Relaxed structures: Au3Mn on amorphous HfO2

The learned potential PET-MAD made the oxide and the electrode by melting and quenching. DFT then relaxed the atoms toward forces of 0.1 eV/Å.

A periodic stack of oxide and electrode (Au58Hf42Mn19O84), relaxed in r2SCAN:
203
Lattice="10.5 0 0 0 10.5 0 0 0 27.4766" pbc="T T T"
Hf 1.147 1.074 0.181
O 7.873 4.938 0.575
Hf 10.385 8.261 0.564
Hf 7.809 0.893 0.703
O 9.717 1.78 0.683
O 5.81 1.753 0.917
O 1.264 9.744 1.081
O 0.012 4.359 1.265
O 9.028 9.612 1.262
O 1.46 7.309 1.526
O 6.817 7.027 1.711
O 3.994 9.19 1.74
O 2.417 5.003 1.83
O 6.687 9.904 1.839
O 5.662 4.333 1.904
O 1.352 1.968 2.048
O 9.542 7.089 2.042
O 7.858 2.624 2.181
Hf 9.902 2.822 2.582
Hf 7.408 5.183 2.598
Hf 0.777 5.721 2.714
Hf 8.037 8.407 2.703
Hf 2.254 8.772 2.734
Hf 5.668 2.528 2.883
O 4.067 1.067 2.957
Hf 5.273 9.96 3.253
O 9.302 4.692 3.443
Hf 2.376 1.958 3.726
O 1.507 10.381 3.73
O 1.105 3.676 3.941
O 6.417 1.075 4.124
O 4.063 3.229 4.068
O 7.743 6.563 4.074
O 1.36 7.365 4.079
O 9.403 1.658 4.158
O 3.869 8.765 4.212
O 9.15 9.209 4.234
O 6.777 3.846 4.307
O 6.551 8.771 4.336
Hf 10.469 0.13 5.011
Hf 7.646 2.118 5.449
Hf 8.78 5.434 5.382
O 1.335 1.683 5.535
O 0.289 5.522 5.582
O 5.2 5.902 5.574
Hf 4.76 3.997 5.749
Hf 4.682 7.753 5.756
Hf 7.891 8.862 5.927
O 9.03 3.541 6.091
Hf 0.963 3.62 6.082
Hf 0.97 7.431 6.1
O 8.414 0.32 6.262
O 2.85 4.001 6.349
O 9.034 7.243 6.334
O 0.472 9.301 6.371
O 6.014 2.626 6.508
O 2.884 7.509 6.541
O 6.128 8.568 6.85
Au 8.78 0.63 8.679
Au 0.541 5.086 8.733
Au 5.871 5.088 8.676
Au 0.423 2.43 8.849
Au 1.316 10.329 8.896
Au 5.76 2.343 8.995
Au 3.1 7.83 9.046
Au 8.328 3.339 9.119
Au 8.456 6.049 9.134
Au 0.398 7.752 9.132
Au 3.049 2.346 9.246
Au 5.811 7.866 9.18
Au 4.134 10.358 9.247
Au 3.196 5.086 9.339
Au 8.381 8.652 9.8
Au 6.624 0.133 10.485
Mn 6.633 5.901 11.029
Mn 9.482 0.767 11.103
Mn 6.628 4.014 11.058
Mn 0.771 0.897 11.174
Mn 4.378 6.853 11.167
Au 10.138 3.4 11.517
Au 10.315 6.188 11.46
Au 4.646 1.719 11.59
Au 2.449 8.912 11.558
Mn 4.468 4.7 11.66
Mn 2.461 5.956 11.823
Au 10.225 8.908 11.931
Au 2.311 3.279 11.988
Au 5.345 8.931 12.342
Au 7.926 2.243 12.58
Au 7.836 7.61 12.564
Mn 7.633 10.249 12.866
Mn 5.484 6.173 13.027
Au 8.189 4.94 13.104
Au 2.529 0.833 13.159
Mn 3.415 7.196 13.25
Mn 6.134 0.634 13.57
Au 5.648 3.417 13.576
Mn 3.496 5.042 13.624
Au 10.289 0.817 13.724
Au 0.758 5.037 13.729
Au 1.39 8.652 14.265
Au 8.944 9.061 14.698
Au 3.942 9.593 14.707
Mn 9.705 3.195 14.778
Au 7.5 6.739 15.276
Au 2.142 3.138 15.433
Au 7.959 1.269 15.483
Au 4.841 7.093 15.516
Au 4.582 1.61 15.575
Au 10.227 6.829 15.637
Mn 1.727 0.485 15.711
Au 7.459 4.02 15.754
Au 2.321 6.138 15.838
Au 6.445 9.47 15.777
Au 4.644 4.355 15.986
Mn 10.327 4.178 16.166
Mn 0.213 9.935 16.266
Mn 0.095 1.695 16.385
Au 3.493 0.183 17.741
Au 2.03 8.258 17.817
Au 8.808 5.683 17.93
Au 6.281 2.864 18.041
Au 8.763 0.246 18.057
Mn 3.662 2.89 18.067
Au 6.155 5.667 18.09
Au 8.961 2.965 18.214
Au 4.634 8.104 18.222
Au 7.296 8.201 18.274
Au 9.927 8.21 18.267
Au 1.168 3.03 18.444
Au 0.93 5.728 18.396
Au 6.08 0.189 18.498
Au 3.552 5.436 18.517
Au 0.934 0.286 18.624
Mn 4.225 2.016 19.483
O 7.065 5.014 20.49
O 2.771 1.743 20.69
O 0.315 6.027 20.943
O 5.151 2.563 21.207
Hf 7.024 6.88 21.184
O 7.485 1.148 21.314
Hf 7.465 3.238 21.289
O 9.383 3.437 21.323
O 5.044 6.922 21.3
O 8.735 8.08 21.28
O 2.132 8.498 21.428
Hf 1.869 0.058 21.474
O 10.416 9.97 21.506
Hf 0.21 7.848 21.635
O 3.949 10.13 21.571
O 6.426 9.207 21.767
Hf 0.489 4.347 21.905
Hf 5.651 0.607 22.093
O 2.617 4.687 22.107
Hf 3.35 2.833 22.308
Hf 4.117 8.255 22.294
Hf 8.409 9.94 22.294
O 1.241 2.37 22.542
O 7.537 6.083 22.886
O 7.279 3.347 23.29
O 1.798 0.004 23.498
O 4.348 1.523 23.492
O 9.289 0.926 23.582
O 0.288 7.848 23.634
O 6.821 0.421 23.742
O 0.501 5.203 23.719
O 2.882 7.435 23.881
O 4.682 5.59 24.017
O 8.364 8.852 23.975
Hf 2.578 5.322 24.095
O 5.029 8.714 24.066
Hf 0.455 1.572 24.28
Hf 6.652 5.123 24.333
O 2.85 3.324 24.431
Hf 1.655 8.954 24.845
Hf 7.759 1.921 24.872
Hf 9.853 6.639 25.129
O 6.645 7.126 25.116
Hf 6.796 9.291 25.079
O 9.607 2.807 25.152
O 5.89 3.094 25.342
Hf 4.153 2.056 25.511
O 8.35 5.205 25.547
Hf 4.525 7.18 25.463
O 0.727 0.192 25.797
O 5.292 0.379 25.874
O 2.93 5.874 26.047
O 7.85 0.229 26.243
O 0.637 7.917 26.152
O 3.223 8.75 26.163
O 0.298 5.398 26.401
O 5.621 5.52 26.578
O 8.812 7.634 26.691
O 1.137 2.937 26.755
O 7.736 2.683 26.857
Hf 9.536 3.866 26.939
O 5.729 8.404 26.884
O 3.077 0.961 26.997
O 3.926 3.466 27.102
Hf 7.134 6.72 27.202
Hf 4.332 9.895 27.337
Hf 2.194 4.554 27.422
Hf 5.99 3.689 27.455

A periodic stack of oxide and electrode (Au58Hf42Mn19O84), relaxed in r2SCAN:
203
Lattice="10.5 0 0 0 10.5 0 0 0 27.4287" pbc="T T T"
O 6.337 4.993 0.012
O 6.975 1.083 0.064
O 9.656 0.309 0.184
O 3.602 3.975 0.153
Hf 2.864 2.029 0.287
O 1.593 6.051 0.427
O 8.516 3.518 0.574
Hf 6.518 2.973 0.722
Hf 5.871 7.102 0.701
Hf 5.427 10.469 0.682
O 1.416 8.628 0.896
O 4.282 8.747 0.936
O 6.931 8.949 1.077
O 4.059 6.329 1.176
O 4.742 1.905 1.41
O 9.829 5.512 1.375
O 9.509 8.356 1.365
O 2.191 0.657 1.64
Hf 10.409 3.591 1.591
Hf 0.179 10.127 1.757
O 7.408 6.351 1.87
O 1.97 3.269 2.043
Hf 0.519 7.016 2.049
O 5.628 4.228 2.248
Hf 3.659 4.618 2.23
O 10.368 1.717 2.381
O 7.186 2.34 2.693
O 5.479 10.431 2.726
Hf 7.932 8.315 2.84
O 8.806 10.238 2.868
O 2.342 7.688 3.062
Hf 3.994 8.998 3.154
O 5.665 7.885 3.301
Hf 7.263 4.675 3.446
Hf 2.045 1.609 3.479
O 1.108 5.481 3.496
O 9.191 3.775 3.617
O 9.591 7.378 3.664
Hf 8.792 1.514 3.789
Hf 5.452 1.756 3.765
O 3.683 2.965 3.806
O 0.964 10.215 3.752
O 3.958 5.534 3.997
O 3.611 0.341 4.233
O 7.343 6.245 4.613
O 0.841 2.418 4.809
O 6.079 3.751 4.764
O 7.647 8.744 4.831
O 7.028 1.07 4.907
Hf 2.469 6.727 4.866
Hf 0.422 4.33 5.008
O 3.803 8.286 5.117
Hf 5.843 7.582 5.415
O 9.415 0.648 5.521
Hf 4.246 4.081 5.607
O 0.835 7.71 5.584
Hf 9.065 7.147 5.687
Hf 0.488 9.738 5.655
O 2.228 4.821 5.814
O 4.497 2.006 5.981
O 9.697 5.334 6.131
O 5.704 9.573 6.189
Hf 3.989 0.144 6.334
O 4.752 6.013 6.333
Hf 7.738 10.183 6.292
O 2.051 10.393 6.552
O 9.377 8.935 6.677
O 7.282 7.303 6.928
Mn 4.87 6.27 8.178
Mn 6.492 6.94 8.527
Au 7.313 1.986 8.636
Au 4.971 3.774 8.729
Au 7.637 4.648 8.881
Au 4.652 1.056 9.024
Au 2.224 3.762 9.03
Au 4.562 8.765 9.04
Au 9.686 0.733 9.089
Au 1.93 1.125 9.148
Au 7.149 9.839 9.106
Au 10.16 5.974 9.168
Au 1.86 8.944 9.209
Au 2.424 6.38 9.274
Au 10.015 3.336 9.655
Au 9.689 8.587 9.765
Au 4.814 6.244 10.768
Au 7.217 7.735 10.874
Au 6.299 1.576 11.283
Au 3.525 10.161 11.314
Au 0.525 0.145 11.53
Au 1.927 2.625 11.685
Au 7.283 5.051 11.669
Mn 9.536 6.511 11.682
Au 1.297 7.881 11.79
Mn 10.135 4.845 11.916
Au 2.227 5.336 12.072
Au 8.262 10.19 12.057
Au 4.636 3.864 12.177
Au 9.307 2.292 12.341
Au 5.703 9.121 12.965
Au 4.364 1.367 13.331
Mn 6.938 3.024 13.324
Au 4.356 6.548 13.498
Au 8.118 7.84 13.557
Mn 8.719 4.489 13.845
Au 3.032 9.035 13.787
Au 1.628 1.033 13.93
Mn 6.947 1.024 13.958
Au 0.135 9.155 13.969
Au 0.772 3.631 14.156
Mn 6.736 5.458 14.246
Au 0.172 6.364 14.155
Mn 5.682 3.275 14.902
Mn 8.672 2.636 15.031
Au 3.294 4.446 15.031
Mn 6.05 7.556 15.321
Au 8.762 10.447 15.507
Au 5.402 10.152 15.581
Mn 8.327 6.423 15.67
Au 3.521 1.821 15.913
Mn 9.671 4.663 16.04
Mn 5.415 5.615 15.971
Mn 6.961 1.926 16.078
Mn 7.425 4.287 16.088
Au 3.615 7.712 16.239
Au 1.833 9.935 16.169
Mn 7.546 8.367 16.329
Au 0.269 1.898 16.363
Au 1.503 5.833 16.61
Au 10.237 7.969 16.591
Mn 8.231 5.761 17.81
Au 8.739 3.068 18.047
Au 3.433 3.795 18.063
Au 5.461 9.135 18.146
Au 5.077 1.318 18.171
Au 6.103 3.842 18.246
Au 7.728 0.512 18.294
Au 10.327 10.157 18.333
Au 2.103 1.32 18.395
Au 5.682 6.484 18.449
Au 0.778 3.81 18.548
Mn 10.002 6.096 18.505
Au 2.408 9.045 18.651
Au 8.117 8.272 18.753
Au 2.882 6.339 18.9
O 10.234 6.256 20.388
Au 4.232 8.099 20.438
O 2.714 0.977 20.707
O 7.114 4.607 20.712
Hf 8.225 6.221 21.086
O 7.609 8.077 21.106
Hf 1.291 2.28 21.199
O 5.402 10.074 21.421
O 1.739 4.189 21.536
O 9.986 1.956 21.751
Hf 4.096 0.883 22.094
O 4.596 2.999 22.088
Hf 0.948 6.014 22.103
Hf 6.281 4.149 22.425
Hf 6.905 9.291 22.504
O 8.944 9.979 22.555
O 9.486 5.865 22.703
O 2.963 6.106 22.722
O 6.931 6.023 22.814
O 2.28 2.055 23.037
O 3.018 9.754 23.078
O 7.859 3.271 23.218
Hf 3.071 4.004 23.239
O 1.018 7.797 23.21
O 6.88 0.76 23.345
Hf 8.874 1.388 23.279
O 5.27 8.098 23.562
Hf 3.215 7.839 23.797
O 0.961 4.838 23.964
O 4.953 4.785 23.998
Hf 10.011 8.927 23.966
O 7.949 8.277 24.086
O 4.502 1.081 24.164
Hf 9.242 4.582 24.227
O 0.396 0.237 24.36
O 9.844 2.721 24.66
Hf 6.61 6.957 24.679
Hf 2.777 0.31 24.84
O 7.623 5.212 25.247
O 8.438 0.583 25.338
Hf 6.205 1 25.316
O 2.963 3.663 25.251
O 2.641 6.447 25.52
O 2.906 8.931 25.573
O 9.836 8.636 25.874
Hf 10.306 1.38 26.047
Hf 4.789 4.613 26
O 9.975 5.32 26.026
O 5.9 2.914 26.077
Hf 1.462 4.908 26.051
O 6.255 9.647 26.09
O 5.094 6.754 26.159
O 1.714 0.99 26.398
O 4.163 0.776 26.629
O 7.568 7.331 26.694
Hf 8.26 9.384 26.828
O 0.725 3.119 27.185
Hf 8.376 5.539 27.3
Hf 2.823 7.628 27.283

A periodic stack of oxide and electrode (Au58Hf42Mn19O84), relaxed in r2SCAN:
203
Lattice="10.5 0 0 0 10.5 0 0 0 27.2942" pbc="T T T"
O 5.239 9.62 0.016
Hf 1.353 4.44 0.135
O 1.124 9.397 0.148
O 5.852 3.999 0.155
O 7.271 5.973 0.436
Hf 1.561 0.827 0.562
O 3.552 7.632 0.617
O 9.755 7.614 0.558
O 7.81 9.439 0.626
O 9.823 0.802 0.66
Hf 5.11 5.937 0.653
Hf 8.213 4.212 1.021
Hf 1.426 7.536 1.018
O 5.903 1.559 1.213
Hf 4.233 3.041 1.157
Hf 7.92 7.628 1.41
O 2.281 3.363 1.721
O 10.108 3.571 1.868
O 1.198 5.715 1.877
Hf 4.542 9.128 1.926
O 2.837 10.125 1.863
O 5.896 7.486 2.095
O 4.631 4.872 2.284
O 1.095 1.084 2.521
Hf 9.63 1.518 2.636
O 7.909 2.829 2.576
O 7.772 5.431 2.822
O 0.679 8.376 2.76
O 4.468 2.463 3.094
O 8.076 0.354 3.166
Hf 6.349 1.632 3.231
Hf 1.114 4.146 3.327
O 8.473 7.958 3.329
O 5.357 10.305 3.265
O 3.592 8.473 3.713
Hf 1.692 9.932 3.66
Hf 4.212 4.212 4.235
O 2.515 5.497 4.246
Hf 6.719 6.793 4.217
O 10.096 2.795 4.3
O 10.201 5.351 4.32
Hf 10.266 7.344 4.347
Hf 8.409 4.187 4.423
O 10.289 0.192 4.48
O 6.352 3.39 4.538
O 2.402 3.08 4.607
O 4.95 6.098 4.806
O 2.969 0.328 4.954
Hf 8.249 9.736 4.953
O 1.42 8.186 5.144
O 6.516 8.614 5.103
O 6.571 0.812 5.193
Hf 3.164 7.209 5.182
Hf 4.862 9.943 5.302
O 7.72 5.73 5.456
O 9.277 8.206 5.75
Hf 9.899 1.641 6.052
O 8.289 2.948 6.138
Hf 2.949 1.959 6.17
O 4.456 3.429 6.181
Hf 6.235 2.413 6.419
O 4.093 8.479 6.402
O 8.678 0.248 6.594
O 4.696 0.955 6.713
O 1.153 1.699 6.908
Au 6.862 7.685 8.273
Au 1.6 6.454 8.361
Au 9.635 7.955 8.38
Au 6.829 5.022 8.633
Au 4.159 7.775 8.647
Au 7.086 10.285 8.932
Au 4.107 5.152 9.026
Au 9.557 5.281 8.992
Au 1.58 3.867 9.117
Au 6.842 2.417 9.221
Au 9.576 2.539 9.285
Au 1.616 8.95 9.349
Au 1.702 1.155 9.385
Au 4.128 2.506 9.436
Au 4.333 10.338 9.449
Au 9.701 10.343 9.78
Mn 8.133 8.139 10.511
Mn 7.726 6.344 10.677
Mn 5.478 6.96 10.818
Mn 6.028 8.734 10.813
Au 2.349 5.856 11.239
Au 5.564 4.329 11.34
Au 0.062 4.215 11.529
Mn 3.017 0.664 11.65
Mn 2.654 3.171 11.589
Au 3.303 8.483 11.607
Au 9.675 1.658 12.08
Au 6.926 2.04 12.125
Au 0.727 9.789 12.173
Au 9.763 7.364 12.334
Mn 4.243 2.183 12.416
Au 8.033 9.949 12.421
Mn 1.719 1.87 12.775
Au 8.13 4.813 12.805
Au 5.221 10.237 12.786
Au 6.916 7.444 13.069
Au 4.268 6.3 13.229
Mn 1.738 7.452 13.411
Mn 1.034 5.608 13.524
Au 5.694 3.887 14.086
Au 2.829 3.868 14.195
Au 2.66 9.872 14.247
Au 10.125 3.378 14.276
Au 9.661 0.356 14.671
Mn 9.842 6.226 14.675
Mn 0.26 8.473 14.664
Au 4.403 1.461 14.92
Au 5.129 8.307 15.068
Au 6.849 0.183 15.165
Au 1.503 1.686 15.484
Au 8.197 8.312 15.465
Au 7.706 2.811 15.61
Au 7.229 5.707 15.553
Mn 2.227 7.488 15.642
Mn 1.606 5.652 15.722
Au 4.298 5.731 16.144
Mn 0.028 7.33 16.374
Mn 5.32 3.343 16.746
Au 9.727 4.631 16.709
Mn 3.506 3.158 16.754
Au 1.577 9.714 17.032
Au 9.736 1.685 17.213
Au 4.234 0.37 17.518
Au 4.007 8.144 17.664
Au 9.378 9.517 17.919
Au 6.775 1.417 18.003
Au 6.61 9.203 17.987
Au 1.696 4.49 18.226
Au 1.865 1.729 18.314
Au 6.229 6.551 18.335
Au 1.454 7.268 18.444
Au 9.019 6.856 18.505
Mn 4.3 4.448 18.748
Au 6.959 4.04 18.805
Mn 4.453 2.678 18.965
Au 9.632 4.206 19.342
Au 8.979 1.456 19.702
O 1.81 0.359 20.443
O 4.015 5.271 20.538
O 4.565 1.976 20.752
O 1.274 7.013 20.775
Hf 2.074 5.161 20.929
O 9.667 8.743 20.973
Hf 1.206 9.1 21.211
O 1.851 3.178 21.492
Hf 5.714 5.871 21.502
O 5.358 7.849 21.524
Hf 2.86 1.429 21.731
O 6.686 3.933 21.69
O 8.405 1.633 21.817
Hf 6.317 1.91 22.039
O 10.235 4.812 21.978
O 6.624 10.341 21.977
Hf 9.761 6.93 22.212
Hf 8.762 10.074 22.175
O 7.695 6.156 22.298
O 2.897 9.662 22.425
Hf 4.971 9.389 22.614
O 0.228 10.332 22.764
O 2.448 5.259 22.929
Hf 8.312 4.209 23.025
O 0.82 7.929 22.951
O 4.613 1.09 23.116
O 8.327 8.402 23.209
Hf 1.102 3.707 23.436
O 5.112 5.93 23.375
O 2.177 1.966 23.7
O 7.107 2.603 23.796
O 9.565 5.965 24.022
O 9.782 3.088 24.163
Hf 7.007 7.078 24.245
Hf 1.353 9.375 24.313
O 5.597 8.68 24.362
O 7.33 5 24.698
Hf 3.466 5.55 24.749
O 2.82 7.537 24.839
O 4.435 3.606 24.858
Hf 3.713 1.615 25.04
O 1.752 4.404 25.183
O 3.172 10.115 25.205
O 10.484 8.344 25.318
O 0.419 0.368 25.524
Hf 6.331 3.424 25.491
O 8.357 0.324 25.717
O 5.649 1.418 25.66
O 8.035 7.611 25.834
Hf 9.674 1.98 25.868
Hf 9.761 6.483 25.914
O 5.131 6.593 25.915
Hf 4.213 8.458 25.923
O 1.18 6.404 26.68
Hf 9.612 9.512 26.719
O 0.815 2.544 26.849
O 7.916 2.646 26.813
O 9.656 4.72 26.923
Hf 6.756 0.515 27.05
O 3.303 1.723 27.076
O 3.437 4.845 27.155

A periodic stack of oxide and electrode (Au58Hf42Mn19O84), relaxed in r2SCAN:
203
Lattice="10.5 0 0 0 10.5 0 0 0 27.3204" pbc="T T T"
Hf 6.216 1.57 0.181
Hf 8.631 4.25 0.176
Hf 8.612 9.138 0.152
Hf 5.935 6.421 0.301
O 2.326 0.156 0.528
O 10.167 7.837 0.504
O 4.848 10.384 0.857
O 7.396 0.091 1.141
O 1.918 5.244 1.095
O 2.185 7.852 1.132
O 7.165 8.025 1.099
O 7.962 2.526 1.241
O 4.497 5.211 1.37
O 7.31 5.271 1.362
O 2.912 2.908 1.537
O 4.659 7.826 1.599
O 0.254 2.056 1.723
O 9.83 10.042 1.711
O 9.83 4.657 1.83
O 5.292 2.202 1.912
Hf 3.288 0.892 2.178
Hf 8.848 1.154 2.39
Hf 1.151 3.771 2.45
Hf 3.253 6.568 2.44
Hf 0.47 8.458 2.446
Hf 6.079 9.363 2.36
O 1.884 9.97 2.932
Hf 4.788 3.805 2.972
Hf 8.2 5.502 3.189
O 9.295 7.26 3.236
O 1.383 6.787 3.268
O 4.535 10.325 3.413
O 2.968 4.611 3.501
O 7.426 0.116 3.561
O 6.047 5.225 3.609
O 2.308 1.863 3.797
O 8.638 3.843 4.107
O 5.996 8.322 4.113
O 9.599 1.242 4.425
O 3.703 6.88 4.448
O 0.024 9.162 4.39
O 0.771 4.149 4.513
Hf 1.241 0.244 4.712
O 4.727 2.874 4.779
Hf 1.845 5.968 5.086
O 7.795 6.428 5.123
Hf 5.762 6.513 5.29
Hf 9.331 7.753 5.273
Hf 4.653 9.541 5.333
Hf 7.811 0.379 5.476
Hf 9.731 3.054 5.531
Hf 2.74 2.95 5.592
O 2.767 10.037 5.7
O 5.859 0.521 5.972
O 1.009 1.927 6.038
O 0.393 6.85 6.035
O 7.853 2.297 6.222
O 8.455 9.237 6.236
O 2.754 4.765 6.347
O 5.821 4.774 6.422
Hf 5.823 2.805 6.526
O 5.12 7.981 6.521
O 3.893 2.4 7.173
Au 10.016 4.542 7.856
Au 2.594 5.107 8.648
Au 1.131 2.427 8.748
Au 5.39 5.139 8.745
Au 4.926 7.857 8.777
Mn 3.725 2.549 9.105
Au 2.212 10.45 9.053
Au 4.832 0.093 9.218
Au 10.14 7.146 9.155
Au 10.098 10.065 9.198
Au 7.47 10.431 9.18
Au 2.247 7.742 9.268
Au 9.016 2.269 9.392
Au 6.329 2.522 9.428
Au 7.522 7.679 9.368
Au 7.981 4.995 9.655
Au 0.596 4.683 10.464
Mn 2.583 2.863 10.82
Mn 4.419 3.899 10.793
Mn 4.927 6.541 10.922
Mn 3.299 5.631 11.047
Au 4.312 9.004 11.438
Au 9.256 8.494 11.467
Au 1.922 0.519 11.741
Au 9.475 0.807 11.881
Au 4.618 1.505 11.933
Au 9.028 3.75 11.963
Au 1.569 8.343 12.049
Au 6.913 10.249 11.991
Au 6.385 4.835 12.259
Au 1.188 5.721 12.881
Au 6.5 7.699 12.966
Au 8.952 6.309 13.12
Au 7.143 2.282 13.215
Au 0.741 2.651 13.203
Au 3.374 3.849 13.217
Au 3.797 6.844 13.369
Mn 8.723 9.304 13.891
Mn 0.623 10.425 13.945
Au 4.866 10.031 13.959
Mn 2.892 1.264 14.088
Mn 10.439 8.242 14.09
Mn 9.354 1.205 14.588
Au 6.921 5.713 14.948
Au 9.946 4.492 14.964
Au 2.589 8.945 15.038
Au 5.096 2.58 15.161
Au 6.955 0.512 15.389
Au 1.612 6.375 15.53
Mn 7.794 8.225 15.463
Mn 7.772 3.198 15.634
Au 2.014 3.367 15.69
Au 4.218 5.191 15.67
Au 5.143 7.902 15.704
Mn 1.223 0.802 15.756
Mn 9.344 7.057 15.791
Mn 3.374 0.841 15.975
Mn 0.241 8.923 16.246
Mn 9.264 10.078 16.171
Mn 9.99 2.144 16.255
Mn 6.634 3.993 16.781
Au 9.325 4.643 17.667
Au 7.329 6.586 17.764
Au 7.2 9.374 17.82
Au 7.735 1.664 17.984
Au 1.976 9.819 17.974
Au 5.015 2.291 18.073
Au 2.244 7.16 18.176
Au 4.647 10.176 18.243
Au 2.356 1.978 18.253
Au 1.556 4.575 18.253
Au 10.002 7.337 18.262
Au 4.883 7.525 18.471
Au 4.272 4.906 18.588
Au 9.765 10.153 18.682
Au 10.246 2.366 18.882
Au 6.922 4.14 19.233
O 0.389 7.539 20.426
O 1.587 0.962 20.858
Hf 1.309 9.231 20.893
O 3.354 9.373 21.093
O 5.371 0.451 21.18
O 4.144 2.974 21.184
O 7.245 8.46 21.198
O 10.24 2.741 21.355
O 9.151 5.409 21.42
Hf 3.432 1.014 21.528
O 7.766 1.635 21.543
O 6.73 4.184 21.486
O 5.303 6.707 21.528
O 10.118 10.136 21.506
Hf 4.11 4.998 21.694
Hf 5.216 8.842 21.759
O 2.259 5.518 21.91
Hf 7.401 6.547 22.044
Hf 8.165 10.201 21.967
Hf 0.407 6.407 22.101
Hf 5.903 2.304 22.161
Hf 8.641 3.594 22.182
Hf 0.396 1.414 22.646
O 1.381 8.167 22.757
O 9.113 7.458 22.952
O 2.249 0.249 23.113
O 6.551 9.912 23.178
O 4.375 1.57 23.36
O 4.886 4.405 23.426
O 9.161 0.435 23.633
O 4.342 8.55 23.555
O 7.873 5.058 23.696
O 7.018 2.628 23.834
O 1.728 2.678 23.77
O 9.661 2.877 23.85
O 6.724 7.23 23.885
O 0.078 5.58 23.969
Hf 2.477 9.041 24.21
Hf 8.735 6.603 24.765
Hf 3.123 1.475 24.946
Hf 6.277 4.354 24.874
Hf 6.112 8.986 24.896
Hf 0.652 3.917 25.003
Hf 8.439 1.585 25.136
O 1.431 0.259 25.387
O 3.943 10.085 25.498
O 8.114 8.375 25.68
O 6.811 0.356 25.838
O 2.133 5.134 25.879
O 2.141 7.986 25.913
O 7.401 5.679 26.189
O 4.488 2.378 26.344
O 1.924 2.662 26.342
O 9.87 2.837 26.331
O 7.197 3.05 26.298
O 4.954 5.07 26.287
O 9.969 5.529 26.372
O 5.162 7.927 26.4
O 9.421 0.332 26.521
Hf 1.142 6.583 27.032
Hf 0.69 1.145 27.082
Hf 3.377 4.04 27.114
Hf 3.592 9.003 27.279
